Relaxed point defects in CaSc2O4 (Pnma)

Each is one defect in a periodic cell, named by the atoms that it adds and removes. Nearby atoms may have rearranged, and its site needn't be the most stable one. Unless it was free, the lattice is the bulk crystal's, which may come from another functional.

Sc in place of one Ca atom (Ca31O128Sc65, charge +1), relaxed in r2SCAN+rVV10:
224
Lattice="-9.4004 0 11.0674 -9.4004 0 -11.0674 -9.4004 -12.5251 0" pbc="T T T"
O -14.85 -7.047 -10.222
Sc -10.15 -0.782 -9.877
Sc -13.428 -5.474 -9.83
Ca -16.489 -8.598 -9.368
O -12.133 -3.913 -9.157
O -18.876 -11.742 -8.725
O -9.581 -2.348 -8.685
O -14.302 -8.609 -7.936
O -14.289 -5.478 -7.928
O -16.814 -10.234 -7.586
O -7.414 -0.724 -7.587
O -16.837 -7.051 -7.453
Ca -21.208 -11.743 -7.206
Ca -11.797 -5.478 -7.228
Ca -11.795 -2.35 -7.227
Sc -18.104 -11.74 -6.788
Sc -18.125 -8.606 -6.789
Sc -8.725 -2.352 -6.788
Sc -14.849 -10.179 -6.738
Sc -14.848 -7.041 -6.72
Sc -14.847 -3.913 -6.719
O -19.528 -10.187 -6.405
O -10.139 -3.9 -6.387
O -10.127 -0.771 -6.405
O -12.931 -10.178 -5.804
O -12.927 -7.047 -5.795
O -12.92 -3.916 -5.79
O -12.917 -0.783 -5.788
O -15.287 -11.742 -5.297
O -15.284 -8.621 -5.293
O -15.271 -5.481 -5.274
O -15.268 -2.35 -5.273
O -18.038 -11.742 -4.702
O -18.046 -8.617 -4.705
O -18.05 -5.481 -4.692
O -8.649 -5.479 -4.692
O -8.646 -2.343 -4.704
Sc -13.349 -11.741 -4.356
Sc -13.349 -8.615 -4.355
Sc -22.749 -11.742 -4.344
Sc -19.465 -10.178 -4.3
Sc -19.471 -7.048 -4.295
Sc -10.07 -7.044 -4.298
Sc -13.346 -5.48 -4.345
Sc -10.072 -3.912 -4.295
Sc -13.345 -2.348 -4.347
Sc -10.064 -0.78 -4.301
Ca -16.397 -10.178 -3.833
Ca -16.402 -7.049 -3.843
Ca -16.4 -3.917 -3.845
Ca -7.003 -3.911 -3.843
Ca -6.998 -0.781 -3.834
O -20.756 -11.742 -3.626
O -20.755 -8.614 -3.621
O -11.359 -8.611 -3.623
O -11.357 -5.481 -3.617
O -11.356 -2.345 -3.621
O -23.308 -10.177 -3.135
O -13.909 -10.179 -3.148
O -13.907 -7.05 -3.146
O -13.898 -3.909 -3.132
O -13.908 -0.783 -3.135
O -4.509 -0.78 -3.148
O -18.599 -10.178 -2.401
O -9.196 -7.057 -2.389
O -18.6 -7.048 -2.399
O -18.597 -3.904 -2.389
O -9.2 -3.912 -2.4
O -9.199 -0.78 -2.402
O -25.465 -11.742 -1.931
O -16.055 -11.742 -1.912
O -16.055 -8.611 -1.913
O -16.058 -5.477 -1.915
O -6.657 -5.484 -1.916
O -16.061 -2.34 -1.904
O -6.656 -2.348 -1.914
Ca -21.103 -10.179 -1.695
Ca -11.7 -10.178 -1.697
Ca -21.102 -7.049 -1.695
Ca -11.698 -7.048 -1.695
Ca -11.703 -3.912 -1.696
Ca -11.704 -0.78 -1.696
Ca -2.301 -0.781 -1.697
Sc -18.047 -11.742 -1.188
Sc -24.178 -10.187 -1.24
Sc -14.765 -10.177 -1.239
Sc -18.046 -8.616 -1.189
Sc -8.639 -8.592 -1.191
Sc -14.768 -7.046 -1.244
Sc -18.046 -5.49 -1.189
Sc -8.645 -5.471 -1.189
Sc -14.774 -3.914 -1.238
Sc -5.37 -3.915 -1.245
Sc -18.042 -2.369 -1.193
Sc -8.647 -2.344 -1.191
Sc -14.779 -0.772 -1.24
Sc -5.366 -0.782 -1.24
O -22.758 -11.743 -0.834
O -13.341 -11.742 -0.843
O -22.772 -8.642 -0.816
O -13.335 -8.61 -0.843
O -13.347 -5.476 -0.846
O -13.374 -2.318 -0.817
O -3.936 -2.35 -0.843
O -19.974 -11.742 -0.263
O -10.565 -11.742 -0.26
O -19.974 -8.61 -0.265
O -10.541 -8.633 -0.254
O -19.97 -5.477 -0.263
O -10.569 -5.483 -0.263
O -19.943 -2.327 -0.255
O -10.575 -2.349 -0.267
O -8.162 -10.279 0.333
O -17.628 -10.177 0.26
O -8.221 -7.051 0.255
O -17.626 -7.044 0.257
O -17.622 -3.908 0.254
O -8.227 -3.915 0.255
O -8.229 -0.783 0.258
O -17.563 -0.681 0.333
O -14.842 -10.176 0.847
O -14.846 -7.048 0.842
O -14.851 -3.913 0.845
O -5.447 -3.912 0.842
O -5.443 -0.783 0.846
O -24.351 -10.269 0.884
O -14.953 -0.689 0.884
Sc -22.834 -11.743 1.25
Sc -13.425 -11.742 1.244
Sc -19.553 -10.177 1.183
Sc -10.149 -10.178 1.191
Sc -13.426 -8.611 1.244
Sc -19.549 -7.049 1.183
Sc -10.145 -7.041 1.186
Sc -13.427 -5.486 1.237
Sc -19.546 -3.918 1.185
Sc -10.149 -3.91 1.181
Sc -4.027 -2.349 1.242
Sc -10.153 -0.783 1.182
Sc -22.828 -8.602 1.257
Sc -13.429 -2.359 1.255
Sc -25.95 -11.743 1.613
Ca -16.496 -11.743 1.692
Ca -16.495 -8.612 1.691
Ca -16.494 -5.483 1.692
Ca -7.095 -5.475 1.692
Ca -16.49 -2.361 1.698
Ca -7.097 -2.347 1.691
O -21.553 -10.173 1.909
O -12.12 -10.185 1.925
O -21.546 -7.056 1.906
O -12.132 -7.047 1.911
O -12.146 -3.904 1.905
O -12.153 -0.787 1.908
O -2.72 -0.775 1.925
O -19.005 -11.743 2.395
O -18.998 -8.612 2.393
O -9.58 -8.611 2.383
O -18.993 -5.481 2.39
O -9.593 -5.478 2.39
O -9.598 -2.348 2.393
O -23.69 -11.742 3.138
O -14.285 -11.743 3.145
O -14.285 -8.611 3.142
O -14.289 -5.48 3.139
O -14.303 -2.351 3.131
O -4.885 -2.348 3.143
O -16.837 -10.177 3.618
O -16.835 -7.043 3.616
O -16.837 -3.908 3.615
O -7.436 -3.916 3.617
O -7.437 -0.784 3.619
Ca -21.193 -11.743 3.84
Ca -21.189 -8.611 3.844
Ca -11.794 -8.61 3.84
Ca -11.797 -5.48 3.839
Ca -11.79 -2.349 3.844
Sc -18.127 -11.742 4.292
Sc -14.847 -10.176 4.348
Sc -18.123 -8.608 4.29
Sc -14.846 -7.045 4.348
Sc -18.125 -5.481 4.291
Sc -8.725 -5.478 4.291
Sc -14.848 -3.918 4.348
Sc -8.725 -2.352 4.292
Sc -14.849 -0.78 4.329
Sc -5.447 -0.784 4.348
O -19.549 -10.175 4.694
O -10.139 -7.059 4.681
O -19.55 -7.041 4.689
O -10.151 -3.918 4.689
O -10.149 -0.784 4.694
O -12.916 -10.177 5.278
O -12.919 -7.044 5.277
O -12.928 -3.912 5.273
O -12.932 -0.781 5.264
O -15.268 -11.742 5.792
O -15.267 -8.61 5.793
O -15.271 -5.479 5.793
O -15.285 -2.338 5.774
O -18.048 -11.742 6.384
O -18.046 -8.61 6.378
O -8.648 -2.349 6.379
Sc -13.343 -8.612 6.719
Sc -13.347 -5.481 6.722
Sc -13.351 -2.345 6.714
Sc -19.467 -10.174 6.773
Sc -10.072 -3.917 6.77
Sc -10.069 -0.784 6.774
Ca -16.395 -10.176 7.22
Ca -16.398 -7.043 7.223
Ca -6.997 -0.783 7.22
O -20.758 -11.741 7.447
O -11.361 -2.348 7.445
O -11.357 -5.479 7.451
O -13.898 -7.052 7.935
O -13.908 -3.911 7.922
O -18.6 -10.167 8.691
O -9.2 -0.791 8.69
O -16.06 -8.62 9.164
Ca -11.7 -3.913 9.372
Sc -14.772 -7.047 9.83
Sc -18.055 -11.742 9.859
O -13.347 -5.485 10.222

One Ca vacancy (Ca31O128Sc64, charge -2), relaxed in r2SCAN+rVV10:
223
Lattice="-9.4004 0 11.0674 -9.4004 0 -11.0674 -9.4004 -12.5251 0" pbc="T T T"
O -14.842 -7.054 -10.225
Sc -10.139 -0.768 -9.878
Sc -13.433 -5.487 -9.824
Ca -16.503 -8.855 -9.354
O -12.142 -3.916 -9.149
O -9.602 -2.336 -8.666
O -19.166 -11.743 -8.613
O -14.273 -8.625 -7.913
O -14.297 -5.487 -7.921
O -16.844 -7.038 -7.424
O -16.84 -10.113 -7.298
O -7.439 -0.847 -7.297
Ca -21.169 -11.743 -7.231
Ca -11.801 -5.482 -7.23
Ca -11.798 -2.344 -7.232
Sc -18.066 -11.743 -6.889
Sc -18.141 -8.604 -6.758
Sc -8.742 -2.356 -6.757
Sc -14.846 -10.189 -6.708
Sc -14.857 -7.062 -6.722
Sc -14.858 -3.919 -6.72
O -19.566 -10.154 -6.37
O -10.17 -3.934 -6.367
O -10.166 -0.806 -6.37
O -12.906 -10.164 -5.761
O -12.923 -7.042 -5.789
O -12.936 -3.912 -5.797
O -12.938 -0.784 -5.799
O -15.275 -5.48 -5.272
O -15.279 -2.348 -5.276
O -15.253 -11.742 -5.244
O -15.252 -8.6 -5.249
O -18.049 -11.742 -4.727
O -18.05 -8.597 -4.674
O -18.049 -5.477 -4.687
O -8.648 -5.483 -4.688
O -8.65 -2.363 -4.673
Sc -22.751 -11.742 -4.354
Sc -13.352 -5.48 -4.351
Sc -13.338 -11.742 -4.339
Sc -19.463 -10.187 -4.315
Sc -13.342 -8.613 -4.339
Sc -19.472 -7.048 -4.287
Sc -10.074 -7.047 -4.29
Sc -10.073 -3.913 -4.286
Sc -13.351 -2.346 -4.348
Sc -10.062 -0.772 -4.314
Ca -16.407 -10.178 -3.861
Ca -7.008 -0.78 -3.861
Ca -16.4 -7.044 -3.839
Ca -16.405 -3.911 -3.836
Ca -7.001 -3.916 -3.838
O -20.759 -11.742 -3.627
O -20.762 -8.611 -3.621
O -11.353 -8.608 -3.603
O -11.364 -5.478 -3.617
O -11.362 -2.348 -3.621
O -23.301 -10.178 -3.148
O -13.894 -10.175 -3.127
O -13.9 -7.038 -3.132
O -13.911 -3.917 -3.147
O -13.901 -0.781 -3.147
O -4.495 -0.784 -3.127
O -18.599 -10.176 -2.4
O -18.61 -7.04 -2.384
O -9.213 -7.034 -2.4
O -18.613 -3.926 -2.4
O -9.21 -3.921 -2.385
O -9.199 -0.783 -2.4
O -25.449 -11.741 -1.938
O -16.059 -11.742 -1.922
O -16.062 -8.607 -1.916
O -16.062 -5.478 -1.917
O -6.661 -5.482 -1.918
O -6.663 -2.353 -1.917
O -16.06 -2.349 -1.933
Ca -21.107 -10.181 -1.697
Ca -11.69 -10.182 -1.682
Ca -21.102 -7.045 -1.694
Ca -11.706 -7.045 -1.69
Ca -11.704 -3.915 -1.694
Ca -11.708 -0.778 -1.698
Ca -2.29 -0.778 -1.681
Sc -18.05 -11.742 -1.192
Sc -24.169 -10.184 -1.236
Sc -14.773 -10.175 -1.242
Sc -18.051 -8.612 -1.186
Sc -8.658 -8.624 -1.194
Sc -14.775 -7.039 -1.237
Sc -18.048 -5.47 -1.177
Sc -8.648 -5.491 -1.177
Sc -14.777 -3.903 -1.236
Sc -5.376 -3.921 -1.237
Sc -18.059 -2.336 -1.194
Sc -8.653 -2.348 -1.188
Sc -14.769 -0.773 -1.236
Sc -5.375 -0.784 -1.243
O -22.731 -8.593 -0.873
O -13.332 -2.366 -0.873
O -22.757 -11.742 -0.842
O -13.351 -11.743 -0.839
O -13.36 -8.608 -0.843
O -13.35 -5.479 -0.843
O -3.96 -2.352 -0.843
O -19.959 -11.742 -0.279
O -19.974 -8.608 -0.26
O -10.599 -8.596 -0.265
O -19.974 -5.479 -0.256
O -10.574 -5.481 -0.256
O -19.999 -2.363 -0.265
O -10.575 -2.352 -0.261
O -10.573 -11.742 -0.25
O -8.289 -10.119 0.204
O -17.69 -0.841 0.205
O -17.629 -10.173 0.256
O -8.23 -7.058 0.255
O -17.625 -7.038 0.262
O -17.63 -3.902 0.255
O -8.225 -3.921 0.262
O -8.229 -0.787 0.255
O -14.86 -10.174 0.842
O -24.197 -10.11 0.808
O -14.857 -7.034 0.847
O -14.843 -3.905 0.842
O -5.457 -3.926 0.846
O -14.797 -0.848 0.808
O -5.46 -0.786 0.842
Sc -13.427 -11.743 1.243
Sc -19.573 -10.181 1.182
Sc -10.139 -10.192 1.189
Sc -22.813 -8.615 1.224
Sc -13.429 -8.608 1.239
Sc -10.142 -7.063 1.184
Sc -19.547 -7.038 1.189
Sc -13.433 -5.472 1.243
Sc -19.542 -3.895 1.184
Sc -10.148 -3.921 1.189
Sc -4.029 -2.352 1.239
Sc -13.415 -2.344 1.224
Sc -10.174 -0.779 1.181
Sc -23.017 -11.741 1.288
Ca -16.504 -11.744 1.689
Ca -16.502 -8.595 1.694
Ca -7.099 -5.553 1.699
Ca -16.5 -5.407 1.697
Ca -7.103 -2.366 1.694
Ca -16.502 -2.104 1.714
O -21.541 -10.177 1.904
O -12.16 -10.164 1.902
O -21.529 -7.033 1.923
O -12.142 -7.043 1.919
O -12.13 -3.926 1.923
O -12.142 -0.782 1.904
O -2.76 -0.796 1.902
O -18.994 -11.743 2.385
O -18.994 -8.613 2.388
O -9.603 -8.623 2.401
O -18.992 -5.472 2.392
O -9.592 -5.487 2.393
O -9.595 -2.347 2.388
O -14.307 -11.743 3.135
O -14.306 -8.607 3.138
O -14.297 -5.471 3.146
O -4.906 -2.353 3.138
O -14.275 -2.334 3.155
O -23.556 -11.743 3.251
O -16.843 -10.177 3.615
O -16.844 -7.046 3.62
O -16.845 -3.922 3.643
O -7.445 -3.914 3.621
O -7.444 -0.784 3.616
Ca -21.211 -11.742 3.816
Ca -21.208 -8.62 3.837
Ca -11.797 -8.616 3.835
Ca -11.801 -5.477 3.838
Ca -11.809 -2.339 3.837
Sc -18.138 -11.743 4.289
Sc -14.855 -10.177 4.344
Sc -18.135 -8.615 4.292
Sc -14.857 -7.04 4.346
Sc -18.131 -5.479 4.294
Sc -8.732 -5.48 4.295
Sc -14.858 -3.897 4.346
Sc -8.737 -2.345 4.293
Sc -5.455 -0.784 4.345
Sc -14.846 -0.771 4.361
O -19.549 -10.176 4.687
O -19.554 -7.051 4.688
O -10.169 -7.026 4.7
O -10.155 -3.909 4.689
O -10.15 -0.783 4.688
O -12.937 -10.176 5.267
O -12.935 -7.048 5.27
O -12.924 -3.917 5.279
O -12.907 -0.796 5.308
O -15.277 -11.742 5.79
O -15.278 -8.612 5.79
O -15.275 -5.481 5.796
O -15.254 -2.36 5.819
O -18.048 -11.742 6.365
O -18.049 -8.611 6.377
O -8.65 -2.35 6.378
Sc -13.35 -8.614 6.718
Sc -13.352 -5.481 6.716
Sc -13.343 -2.348 6.73
Sc -19.47 -10.181 6.786
Sc -10.075 -3.914 6.778
Sc -10.07 -0.778 6.787
Ca -16.41 -10.182 7.239
Ca -16.403 -7.05 7.231
Ca -7.011 -0.777 7.239
O -20.757 -11.742 7.461
O -11.364 -5.482 7.45
O -11.354 -2.352 7.465
O -13.911 -7.044 7.919
O -13.9 -3.923 7.935
O -18.599 -10.198 8.667
O -9.199 -0.761 8.667
O -16.059 -8.609 9.135
Ca -11.707 -3.916 9.378
Sc -14.775 -7.056 9.831
Sc -17.984 -11.742 9.976
O -13.349 -5.481 10.225

Ca in place of one Sc atom (Ca33O128Sc63, charge -1), relaxed in r2SCAN+rVV10:
224
Lattice="-9.4004 0 11.0674 -9.4004 0 -11.0674 -9.4004 -12.5251 0" pbc="T T T"
O -14.843 -7.042 -10.226
Sc -10.147 -0.777 -9.887
Sc -13.427 -5.478 -9.827
Ca -16.485 -8.6 -9.385
O -12.141 -3.914 -9.158
O -19.019 -11.743 -8.738
O -9.605 -2.357 -8.683
O -14.236 -8.586 -7.923
O -14.288 -5.472 -7.924
O -16.75 -10.026 -7.542
O -16.831 -7.016 -7.454
O -7.35 -0.934 -7.541
Ca -21.111 -11.741 -7.213
Ca -11.794 -5.476 -7.228
Ca -11.796 -2.349 -7.222
Sc -18.13 -8.614 -6.785
Sc -8.731 -2.344 -6.784
Ca -17.989 -11.742 -6.72
Sc -14.845 -10.155 -6.746
Sc -14.848 -7.04 -6.721
Sc -14.852 -3.909 -6.717
O -10.15 -3.932 -6.376
O -19.595 -10.086 -6.336
O -10.195 -0.873 -6.336
O -12.92 -10.178 -5.79
O -12.919 -7.037 -5.788
O -12.927 -3.912 -5.791
O -12.94 -0.777 -5.791
O -15.311 -11.742 -5.31
O -15.258 -8.604 -5.273
O -15.267 -5.477 -5.272
O -15.275 -2.348 -5.274
O -18.027 -8.607 -4.681
O -18.044 -5.475 -4.686
O -8.644 -5.484 -4.686
O -8.629 -2.353 -4.681
O -18.073 -11.742 -4.496
Sc -13.362 -11.741 -4.361
Sc -13.345 -8.611 -4.351
Sc -22.755 -11.741 -4.35
Sc -19.467 -10.18 -4.284
Sc -19.462 -7.055 -4.293
Sc -10.071 -7.044 -4.294
Sc -13.342 -5.478 -4.347
Sc -10.064 -3.906 -4.293
Sc -13.346 -2.343 -4.346
Sc -10.068 -0.779 -4.283
Ca -16.403 -10.175 -3.826
Ca -16.399 -7.045 -3.843
Ca -16.402 -3.913 -3.84
Ca -7.001 -3.914 -3.843
Ca -7.004 -0.784 -3.826
O -20.78 -11.741 -3.61
O -20.765 -8.599 -3.604
O -11.358 -8.611 -3.617
O -11.355 -5.478 -3.616
O -11.366 -2.36 -3.604
O -23.315 -10.175 -3.141
O -13.913 -10.18 -3.146
O -13.903 -7.047 -3.14
O -13.908 -3.914 -3.142
O -13.916 -0.783 -3.141
O -4.513 -0.779 -3.145
O -18.603 -7.044 -2.388
O -9.201 -7.044 -2.396
O -18.602 -3.916 -2.396
O -9.203 -3.916 -2.388
O -18.639 -10.151 -2.347
O -9.24 -0.807 -2.347
O -25.462 -11.741 -1.922
O -16.064 -11.742 -1.899
O -16.059 -8.611 -1.91
O -16.057 -5.482 -1.918
O -6.657 -5.478 -1.918
O -16.06 -2.352 -1.917
O -6.66 -2.348 -1.91
Ca -21.098 -10.176 -1.694
Ca -11.704 -10.178 -1.697
Ca -21.097 -7.046 -1.695
Ca -11.701 -7.045 -1.698
Ca -11.698 -3.913 -1.695
Ca -11.699 -0.782 -1.695
Ca -2.305 -0.78 -1.697
Sc -18.063 -11.742 -1.19
Sc -24.175 -10.176 -1.241
Sc -14.77 -10.177 -1.235
Sc -18.049 -8.607 -1.171
Sc -8.65 -8.614 -1.189
Sc -14.769 -7.047 -1.241
Sc -18.045 -5.479 -1.185
Sc -8.645 -5.481 -1.186
Sc -14.769 -3.916 -1.243
Sc -5.37 -3.913 -1.241
Sc -8.65 -2.353 -1.173
Sc -18.052 -2.345 -1.19
Sc -14.776 -0.782 -1.242
Sc -5.371 -0.781 -1.236
O -22.747 -8.61 -0.85
O -13.348 -2.349 -0.851
O -22.751 -11.742 -0.848
O -13.353 -11.742 -0.839
O -13.348 -8.613 -0.844
O -13.346 -5.482 -0.846
O -3.949 -2.346 -0.844
O -10.578 -11.742 -0.289
O -10.573 -8.604 -0.275
O -19.971 -5.481 -0.264
O -10.571 -5.478 -0.264
O -19.975 -2.355 -0.276
O -19.979 -11.742 -0.247
O -19.979 -8.606 -0.245
O -10.579 -2.353 -0.246
O -8.22 -10.175 0.243
O -17.621 -0.784 0.242
O -17.626 -10.177 0.271
O -17.623 -7.041 0.268
O -8.225 -7.042 0.253
O -17.626 -3.917 0.252
O -8.223 -3.918 0.267
O -8.226 -0.783 0.27
O -24.241 -10.173 0.843
O -14.851 -10.175 0.845
O -14.85 -7.047 0.843
O -14.844 -3.917 0.841
O -5.45 -3.913 0.842
O -14.841 -0.786 0.843
O -5.451 -0.784 0.845
Sc -22.828 -11.742 1.24
Sc -19.547 -10.176 1.192
Sc -10.147 -10.182 1.182
Sc -22.812 -8.608 1.237
Sc -13.425 -8.613 1.243
Sc -19.549 -7.043 1.188
Sc -10.151 -7.048 1.18
Sc -13.427 -5.482 1.24
Sc -19.552 -3.91 1.179
Sc -10.149 -3.916 1.187
Sc -13.413 -2.352 1.236
Sc -4.026 -2.346 1.242
Sc -10.147 -0.784 1.192
Sc -13.422 -11.743 1.254
Ca -25.913 -11.743 1.698
Ca -16.497 -11.743 1.693
Ca -16.493 -8.613 1.7
Ca -16.495 -5.48 1.697
Ca -7.095 -5.479 1.697
Ca -16.486 -2.359 1.682
Ca -7.095 -2.347 1.7
O -21.534 -10.177 1.915
O -12.14 -10.175 1.91
O -21.532 -7.036 1.912
O -12.139 -7.045 1.91
O -12.132 -3.924 1.911
O -12.134 -0.783 1.915
O -2.74 -0.785 1.91
O -18.994 -11.743 2.398
O -18.993 -8.608 2.397
O -9.605 -8.602 2.385
O -18.994 -5.477 2.39
O -9.594 -5.482 2.39
O -9.594 -2.351 2.397
O -23.682 -11.742 3.139
O -14.303 -11.742 3.135
O -14.296 -8.611 3.14
O -14.287 -5.486 3.143
O -14.236 -2.373 3.144
O -4.897 -2.348 3.14
O -16.839 -10.176 3.618
O -16.838 -7.051 3.617
O -16.831 -3.943 3.614
O -7.438 -3.908 3.618
O -7.439 -0.783 3.618
Ca -21.195 -11.743 3.838
Ca -21.196 -8.607 3.84
Ca -11.795 -8.61 3.845
Ca -11.794 -5.482 3.839
Ca -11.797 -2.353 3.84
Sc -18.123 -11.742 4.293
Sc -14.846 -10.181 4.346
Sc -18.126 -8.611 4.294
Sc -14.851 -7.048 4.35
Sc -18.126 -5.477 4.294
Sc -8.726 -5.482 4.294
Sc -14.848 -3.918 4.347
Sc -8.726 -2.347 4.295
Sc -14.844 -0.804 4.321
Sc -5.446 -0.779 4.347
O -19.549 -10.177 4.686
O -19.55 -7.048 4.689
O -10.149 -7.027 4.692
O -10.15 -3.911 4.689
O -10.15 -0.782 4.687
O -12.94 -10.182 5.276
O -12.926 -7.048 5.275
O -12.919 -3.922 5.28
O -12.92 -0.782 5.279
O -15.284 -11.742 5.791
O -15.274 -8.611 5.793
O -15.267 -5.482 5.796
O -15.259 -2.355 5.795
O -18.053 -11.742 6.378
O -18.048 -8.612 6.377
O -8.649 -2.348 6.378
Sc -13.344 -8.616 6.72
Sc -13.342 -5.482 6.721
Sc -13.347 -2.349 6.718
Sc -19.477 -10.176 6.769
Sc -10.072 -3.917 6.774
Sc -10.078 -0.783 6.769
Ca -16.404 -10.175 7.225
Ca -16.4 -7.047 7.226
Ca -7.005 -0.783 7.225
O -20.771 -11.742 7.442
O -11.354 -5.482 7.451
O -11.359 -2.349 7.451
O -13.907 -7.046 7.925
O -13.904 -3.914 7.927
O -18.605 -10.175 8.664
O -9.206 -0.783 8.664
O -16.059 -8.607 9.15
Ca -11.703 -3.915 9.369
Sc -14.768 -7.044 9.825
Sc -18.053 -11.742 9.874
O -13.346 -5.478 10.222
